Relaxed surfaces of BaSc4Tc24Ti22 (P4/mmm)

Miller indices refer to the conventional cell with roughly a = 4.4 Å, c = 43.6 Å. A slab's termination, or an adsorbate's site, needn't be the most stable one. Unless it was free, the lattice is the bulk crystal's, which may come from another functional.

A (001) slab with Ba beyond the crystal's formula (2 Ba, 4 Sc, 24 Tc and 22 Ti atoms), relaxed in r2SCAN:
52
Lattice="4.3871 0 0 0 4.3871 0 0 0 59.7959" pbc="T T F"
Ba 0 0 8.042
Sc 2.194 0 11.353
Sc 0 2.194 11.353
Tc 0 0 12.957
Tc 2.194 2.194 12.985
Ti 2.194 0 14.481
Ti 0 2.194 14.481
Tc 0 0 16.044
Tc 2.194 2.194 16.041
Ti 2.194 0 17.574
Ti 0 2.194 17.574
Tc 0 0 19.115
Tc 2.194 2.194 19.112
Ti 2.194 0 20.655
Ti 0 2.194 20.655
Tc 0 0 22.194
Tc 2.194 2.194 22.193
Ti 2.194 0 23.735
Ti 0 2.194 23.735
Tc 0 0 25.276
Tc 2.194 2.194 25.275
Ti 2.194 0 26.816
Ti 0 2.194 26.816
Tc 0 0 28.358
Tc 2.194 2.194 28.357
Ti 2.194 0 29.898
Ti 0 2.194 29.898
Tc 0 0 31.438
Tc 2.194 2.194 31.439
Ti 2.194 0 32.98
Ti 0 2.194 32.98
Tc 0 0 34.52
Tc 2.194 2.194 34.521
Ti 2.194 0 36.061
Ti 0 2.194 36.061
Tc 0 0 37.602
Tc 2.194 2.194 37.603
Ti 2.194 0 39.141
Ti 0 2.194 39.141
Tc 0 0 40.681
Tc 2.194 2.194 40.684
Ti 2.194 0 42.222
Ti 0 2.194 42.222
Tc 0 0 43.752
Tc 2.194 2.194 43.755
Ti 2.194 0 45.315
Ti 0 2.194 45.315
Tc 0 0 46.839
Tc 2.194 2.194 46.811
Sc 2.194 0 48.443
Sc 0 2.194 48.443
Ba 0 0 51.754

A (001) slab (2 Ba, 8 Sc, 48 Tc and 44 Ti atoms), relaxed in r2SCAN:
102
Lattice="4.3871 0 0 0 8.7741 0 0 0 59.7959" pbc="T T F"
Ba 0 0 8.175
Sc 2.194 4.387 11.312
Sc 2.194 0 11.361
Sc 0 2.2 11.366
Sc 0 6.574 11.366
Tc 0 4.387 12.941
Tc 0 0 12.967
Tc 2.194 2.2 12.974
Tc 2.194 6.574 12.974
Ti 2.194 0 14.483
Ti 0 2.197 14.481
Ti 2.194 4.387 14.47
Ti 0 6.578 14.481
Tc 0 0 16.043
Tc 2.194 2.193 16.039
Tc 0 4.387 16.041
Tc 2.194 6.581 16.039
Ti 2.194 0 17.573
Ti 0 2.194 17.573
Ti 2.194 4.387 17.574
Ti 0 6.58 17.573
Tc 0 0 19.114
Tc 2.194 2.194 19.112
Tc 0 4.387 19.113
Tc 2.194 6.581 19.112
Ti 2.194 0 20.655
Ti 0 2.194 20.655
Ti 2.194 4.387 20.654
Ti 0 6.58 20.655
Tc 0 0 22.194
Tc 2.194 2.193 22.193
Tc 0 4.387 22.192
Tc 2.194 6.581 22.193
Ti 2.194 0 23.735
Ti 0 2.194 23.735
Ti 2.194 4.387 23.734
Ti 0 6.58 23.735
Tc 0 0 25.276
Tc 2.194 2.194 25.275
Tc 0 4.387 25.275
Tc 2.194 6.58 25.275
Ti 2.194 0 26.816
Ti 0 2.194 26.816
Ti 2.194 4.387 26.816
Ti 0 6.58 26.816
Tc 0 0 28.358
Tc 2.194 2.194 28.357
Tc 0 4.387 28.358
Tc 2.194 6.581 28.357
Ti 2.194 0 29.898
Ti 0 2.194 29.898
Ti 2.194 4.387 29.898
Ti 0 6.581 29.898
Tc 0 0 31.438
Tc 2.194 2.193 31.439
Tc 0 4.387 31.438
Tc 2.194 6.581 31.439
Ti 2.194 0 32.98
Ti 0 2.193 32.98
Ti 2.194 4.387 32.98
Ti 0 6.581 32.98
Tc 0 0 34.521
Tc 2.194 2.193 34.521
Tc 0 4.387 34.52
Tc 2.194 6.581 34.521
Ti 2.194 0 36.062
Ti 0 2.193 36.061
Ti 2.194 4.387 36.061
Ti 0 6.581 36.061
Tc 0 0 37.604
Tc 2.194 2.194 37.603
Tc 0 4.387 37.602
Tc 2.194 6.581 37.603
Ti 2.194 0 39.142
Ti 0 2.193 39.141
Ti 2.194 4.387 39.141
Ti 0 6.581 39.141
Tc 0 0 40.683
Tc 2.194 2.193 40.684
Tc 0 4.387 40.682
Tc 2.194 6.581 40.684
Ti 2.194 0 42.222
Ti 0 2.193 42.223
Ti 2.194 4.387 42.222
Ti 0 6.581 42.223
Tc 0 0 43.755
Tc 2.194 2.194 43.757
Tc 0 4.387 43.753
Tc 2.194 6.58 43.757
Ti 2.194 0 45.326
Ti 0 2.191 45.315
Ti 2.194 4.387 45.313
Ti 0 6.584 45.315
Tc 2.194 2.187 46.822
Tc 0 4.387 46.829
Tc 2.194 6.587 46.822
Tc 0 0 46.855
Sc 0 2.187 48.43
Sc 2.194 4.387 48.435
Sc 0 6.587 48.43
Sc 2.194 0 48.484
Ba 0 4.387 51.621

A (001) slab with Sc4Tc4Ti2 beyond the crystal's formula (1 Ba, 8 Sc, 28 Tc and 24 Ti atoms), relaxed in r2SCAN:
61
Lattice="4.3871 0 0 0 4.3871 0 0 0 65.9607" pbc="T T F"
Sc 2.194 0 7.86
Sc 0 2.194 7.86
Tc 0 0 9.45
Tc 2.194 2.194 9.45
Ti 2.194 0 10.975
Ti 0 2.194 10.975
Tc 0 0 12.536
Tc 2.194 2.194 12.536
Ti 2.194 0 14.067
Ti 0 2.194 14.067
Tc 0 0 15.609
Tc 2.194 2.194 15.609
Ti 2.194 0 17.149
Ti 0 2.194 17.149
Tc 0 0 18.687
Tc 2.194 2.194 18.688
Ti 2.194 0 20.227
Ti 0 2.194 20.227
Tc 0 0 21.767
Tc 2.194 2.194 21.769
Ti 2.194 0 23.308
Ti 0 2.194 23.308
Tc 0 0 24.839
Tc 2.194 2.194 24.841
Ti 2.194 0 26.401
Ti 0 2.194 26.401
Tc 0 0 27.924
Tc 2.194 2.194 27.899
Sc 2.194 0 29.532
Sc 0 2.194 29.532
Ba 0 0 32.98
Sc 2.194 0 36.429
Sc 0 2.194 36.429
Tc 0 0 38.037
Tc 2.194 2.194 38.061
Ti 2.194 0 39.559
Ti 0 2.194 39.559
Tc 0 0 41.122
Tc 2.194 2.194 41.119
Ti 2.194 0 42.653
Ti 0 2.194 42.653
Tc 0 0 44.194
Tc 2.194 2.194 44.192
Ti 2.194 0 45.734
Ti 0 2.194 45.734
Tc 0 0 47.273
Tc 2.194 2.194 47.273
Ti 2.194 0 48.812
Ti 0 2.194 48.812
Tc 0 0 50.352
Tc 2.194 2.194 50.352
Ti 2.194 0 51.894
Ti 0 2.194 51.894
Tc 0 0 53.425
Tc 2.194 2.194 53.425
Ti 2.194 0 54.986
Ti 0 2.194 54.986
Tc 0 0 56.511
Tc 2.194 2.194 56.51
Sc 2.194 0 58.101
Sc 0 2.194 58.101
